Relaxed surfaces of Ti2MnIn (Fm-3m)

Miller indices refer to the conventional cell with roughly a = 6.4 Å. A slab's termination, or an adsorbate's site, needn't be the most stable one. Unless it was free, the lattice is the bulk crystal's, which may come from another functional.

A (100) slab (8 In, 8 Mn and 16 Ti atoms, net moment 5.1 μB), relaxed in r2SCAN with the first 16 atoms held:
32
Lattice="6.5255 0 0 0 6.5255 0 0 0 26.1197" pbc="T T F"
Ti 1.631 1.631 10.613
Ti 4.894 1.631 10.613
Ti 1.631 4.894 10.613
Ti 4.894 4.894 10.613
In 0 0 12.244
Mn 3.263 0 12.244
Mn 0 3.263 12.244
In 3.263 3.263 12.244
Ti 1.631 1.631 13.876
Ti 4.894 1.631 13.876
Ti 1.631 4.894 13.876
Ti 4.894 4.894 13.876
Mn 0 0 15.507
In 3.263 0 15.507
In 0 3.263 15.507
Mn 3.263 3.263 15.507
Ti 5.065 1.46 7.332
Ti 1.803 1.803 7.332
Ti 4.723 4.723 7.332
Ti 1.46 5.065 7.332
Mn 0 0 8.994
In 3.263 0 8.954
In 0 3.263 8.954
Mn 3.263 3.263 8.994
Ti 1.631 1.631 17.169
Ti 4.894 1.631 17.169
Ti 1.631 4.894 17.169
Ti 4.894 4.894 17.169
Mn 3.263 0 18.733
Mn 0 3.263 18.733
In 0 0 18.879
In 3.263 3.263 18.879

A (110) slab (10 In, 10 Mn and 20 Ti atoms, net moment 11.3 μB), relaxed in r2SCAN:
40
Lattice="7.9921 0 0 2.664 7.535 0 0 0 23.9285" pbc="T T F"
In 2.446 1.715 6.475
In 8.203 5.786 6.475
Mn 5.325 3.751 7.443
Mn 2.661 7.518 7.391
Ti 4.954 0.923 7.61
Ti 8.114 3.158 7.61
Ti 2.536 4.344 7.61
Ti 5.695 6.578 7.61
Ti 1.658 1.157 9.173
Ti 8.992 6.344 9.173
In 6.786 1.684 9.622
In 3.863 5.818 9.622
Ti 3.985 2.803 9.655
Ti 6.665 4.698 9.655
Mn 1.329 3.751 9.889
Mn 6.657 7.518 9.889
Ti 5.259 1.201 11.938
In 2.412 1.69 11.938
Ti 7.751 2.963 11.938
Mn 5.325 3.751 11.938
Ti 2.899 4.538 11.938
In 8.238 5.811 11.938
Ti 5.391 6.3 11.938
Mn 2.661 7.518 11.938
Mn 1.329 3.751 13.986
Mn 6.657 7.518 13.986
Ti 3.985 2.803 14.221
Ti 6.665 4.698 14.221
In 6.786 1.684 14.253
In 3.863 5.818 14.253
Ti 1.658 1.157 14.702
Ti 8.992 6.344 14.702
Ti 4.954 0.923 16.265
Ti 8.114 3.158 16.265
Ti 2.536 4.344 16.265
Ti 5.695 6.578 16.265
Mn 5.325 3.751 16.432
Mn 2.661 7.518 16.484
In 2.446 1.715 17.401
In 8.203 5.786 17.401
